Relaxed surfaces of Sm2C2Te (C2/c)

Miller indices refer to the conventional cell with roughly a = 14.5 Å, b = 4.2 Å, c = 7.2 Å, beta = 101.6°. A slab's termination, or an adsorbate's site, needn't be the most stable one. Unless it was free, the lattice is the bulk crystal's, which may come from another functional.

A (31-1) slab (12 C, 12 Sm and 6 Te atoms), relaxed in r2SCAN with the first 10 atoms held:
30
Lattice="8.3155 0 0 3.824 8.5222 0 0 0 22.8237" pbc="T T F"
C 1.919 4.162 10.764
Sm 8.404 2.325 11.039
C 6.588 3.869 11.325
Te 5.998 8.433 11.278
Sm 3.979 2.575 11.412
Sm 8.16 5.947 11.412
Te 6.141 0.089 11.545
C 5.552 4.654 11.498
Sm 3.736 6.197 11.785
C 10.221 4.36 12.06
Te 8.199 6.406 8.063
Te 3.61 6.402 8.204
Sm 5.817 8.464 8.306
C 3.621 1.664 8.403
C 8.528 1.651 8.361
Sm 5.991 0.595 8.529
C 7.712 2.641 8.48
Sm 1.998 3.765 8.483
C 4.409 2.64 8.755
Sm 6 4.366 8.945
Sm 6.14 4.156 13.879
C 7.73 5.882 14.068
Sm 10.141 4.757 14.34
C 4.428 5.882 14.344
Sm 6.149 7.927 14.294
C 8.518 6.858 14.42
Sm 6.323 0.058 14.518
C 3.611 6.872 14.463
Te 8.53 2.12 14.619
Te 3.94 2.116 14.761

A (31-1) slab (12 C, 12 Sm and 6 Te atoms), relaxed in r2SCAN with the first 16 atoms held:
30
Lattice="8.3155 0 0 3.824 8.5222 0 0 0 22.8237" pbc="T T F"
Te 8.199 6.406 6.813
Te 3.61 6.402 6.954
C 8.528 1.651 7.111
Sm 5.817 8.464 7.056
C 3.621 1.664 7.153
C 7.712 2.641 7.23
Sm 1.998 3.765 7.233
Sm 5.991 0.595 7.279
C 4.409 2.64 7.505
Sm 6 4.366 7.695
C 1.919 4.162 9.514
Sm 8.404 2.325 9.789
Te 5.998 8.433 10.028
C 6.588 3.869 10.075
Sm 3.979 2.575 10.162
Sm 8.16 5.947 10.162
Te 6.115 0.104 10.167
C 5.515 4.675 10.176
Sm 3.661 6.107 10.24
C 10.166 4.402 10.837
Sm 6.072 4.189 12.576
C 7.656 5.924 12.795
C 4.337 5.909 12.969
Sm 6.039 7.962 13.008
Sm 6.265 0.108 13.144
Sm 10.123 4.809 13.076
C 3.549 6.918 13.08
C 8.449 6.902 13.115
Te 8.473 2.16 13.389
Te 3.89 2.138 13.479

A (31-1) slab with H added as an adsorbate (12 C, 1 H, 12 Sm and 6 Te atoms), relaxed in r2SCAN with the first 16 atoms held:
31
Lattice="8.3155 0 0 3.824 8.5222 0 0 0 22.8237" pbc="T T F"
Te 8.199 6.406 6.813
Te 3.61 6.402 6.954
C 8.528 1.651 7.111
Sm 5.817 8.464 7.056
C 3.621 1.664 7.153
C 7.712 2.641 7.23
Sm 1.998 3.765 7.233
Sm 5.991 0.595 7.279
C 4.409 2.64 7.505
Sm 6 4.366 7.695
C 1.919 4.162 9.514
Sm 8.404 2.325 9.789
Te 5.998 8.433 10.028
C 6.588 3.869 10.075
Sm 3.979 2.575 10.162
Sm 8.16 5.947 10.162
Te 6.117 0.089 10.166
C 5.524 4.683 10.192
Sm 3.643 6.079 10.264
C 10.165 4.273 10.835
C 8.03 6.149 12.524
Sm 6.19 4.387 12.62
C 4.257 5.945 12.937
Sm 9.969 4.515 13.074
C 3.217 6.66 13.115
Sm 5.914 7.93 13.054
Sm 9.547 8.161 13.111
Te 8.143 1.89 13.307
Te 3.892 2.152 13.397
C 7.666 6.487 13.868
H 8.085 6.016 14.789

A (31-1) slab with H added as an adsorbate (12 C, 1 H, 12 Sm and 6 Te atoms), relaxed in r2SCAN with the first 16 atoms held:
31
Lattice="8.3155 0 0 3.824 8.5222 0 0 0 22.8237" pbc="T T F"
Te 8.199 6.406 6.813
Te 3.61 6.402 6.954
C 8.528 1.651 7.111
Sm 5.817 8.464 7.056
C 3.621 1.664 7.153
C 7.712 2.641 7.23
Sm 1.998 3.765 7.233
Sm 5.991 0.595 7.279
C 4.409 2.64 7.505
Sm 6 4.366 7.695
C 1.919 4.162 9.514
Sm 8.404 2.325 9.789
Te 5.998 8.433 10.028
C 6.588 3.869 10.075
Sm 3.979 2.575 10.162
Sm 8.16 5.947 10.162
Te 6.109 0.097 10.156
C 5.536 4.69 10.222
Sm 3.654 6.117 10.377
C 10.134 4.334 10.839
Sm 6.143 4.411 12.633
C 7.994 6.242 12.574
Sm 10.168 4.633 13.103
C 4.275 5.909 13.055
C 3.224 6.8 13.085
Sm 5.498 8.052 13.083
Sm 9.771 8.298 13.129
Te 3.856 2.15 13.361
Te 8.151 2.072 13.455
H 4.189 4.955 13.68
C 7.621 6.723 13.707

A (31-1) slab (12 C, 12 Sm and 6 Te atoms), relaxed in r2SCAN with the first 16 atoms held:
30
Lattice="8.3155 0 0 3.824 8.5222 0 0 0 22.8237" pbc="T T F"
Te 8.199 6.406 6.813
Te 3.61 6.402 6.954
C 8.528 1.651 7.111
Sm 5.817 8.464 7.056
C 3.621 1.664 7.153
C 7.712 2.641 7.23
Sm 1.998 3.765 7.233
Sm 5.991 0.595 7.279
C 4.409 2.64 7.505
Sm 6 4.366 7.695
C 1.919 4.162 9.514
Sm 8.404 2.325 9.789
Te 5.998 8.433 10.028
C 6.588 3.869 10.075
Sm 3.979 2.575 10.162
Sm 8.16 5.947 10.162
Te 6.107 0.08 10.187
C 5.518 4.686 10.209
Sm 3.627 6.065 10.26
C 10.194 4.248 10.847
Sm 6.194 4.468 12.627
C 8.406 5.913 12.934
C 7.406 6.755 12.891
C 4.276 5.944 12.971
Sm 5.563 8.247 12.98
Sm 10.248 4.416 13.107
C 3.287 6.747 13.118
Sm 9.611 8.152 13.137
Te 8.039 2.037 13.456
Te 3.989 2.1 13.48

A (31-1) slab (12 C, 12 Sm and 6 Te atoms), relaxed in HSE06+D4 with the first 16 atoms held:
30
Lattice="8.3155 0 0 3.824 8.5222 0 0 0 22.8237" pbc="T T F"
Te 8.199 6.406 6.813
Te 3.61 6.402 6.954
C 8.528 1.651 7.111
Sm 5.817 8.464 7.056
C 3.621 1.664 7.153
C 7.712 2.641 7.23
Sm 1.998 3.765 7.233
Sm 5.991 0.595 7.279
C 4.409 2.64 7.505
Sm 6 4.366 7.695
C 1.919 4.162 9.514
Sm 8.404 2.325 9.789
Te 5.998 8.433 10.028
C 6.588 3.869 10.075
Sm 3.979 2.575 10.162
Sm 8.16 5.947 10.162
Te 6.104 0.07 10.166
C 5.508 4.671 10.203
Sm 3.618 6.048 10.236
C 10.187 4.254 10.842
Sm 6.18 4.484 12.59
C 8.395 5.917 12.907
C 4.257 5.95 12.949
C 7.397 6.756 12.856
Sm 5.555 8.242 12.948
Sm 10.232 4.423 13.077
C 3.274 6.752 13.092
Sm 9.593 8.146 13.097
Te 8.024 2.028 13.286
Te 3.977 2.097 13.4

A (31-1) slab with H added as an adsorbate (12 C, 1 H, 12 Sm and 6 Te atoms), relaxed in HSE06+D4 with the first 16 atoms held:
31
Lattice="8.3155 0 0 3.824 8.5222 0 0 0 22.8237" pbc="T T F"
Te 8.199 6.406 6.813
Te 3.61 6.402 6.954
C 8.528 1.651 7.111
Sm 5.817 8.464 7.056
C 3.621 1.664 7.153
C 7.712 2.641 7.23
Sm 1.998 3.765 7.233
Sm 5.991 0.595 7.279
C 4.409 2.64 7.505
Sm 6 4.366 7.695
C 1.919 4.162 9.514
Sm 8.404 2.325 9.789
Te 5.998 8.433 10.028
C 6.588 3.869 10.075
Sm 3.979 2.575 10.162
Sm 8.16 5.947 10.162
Te 6.117 0.077 10.15
C 5.528 4.686 10.178
Sm 3.641 6.064 10.225
C 10.177 4.273 10.828
C 8.028 6.142 12.502
Sm 6.19 4.396 12.584
C 4.241 5.964 12.928
Sm 9.932 4.488 13.044
Sm 5.952 7.915 13.017
C 3.185 6.629 13.134
Sm 9.514 8.136 13.074
Te 8.128 1.863 13.168
Te 3.888 2.143 13.338
C 7.657 6.481 13.849
H 8.075 6.003 14.766
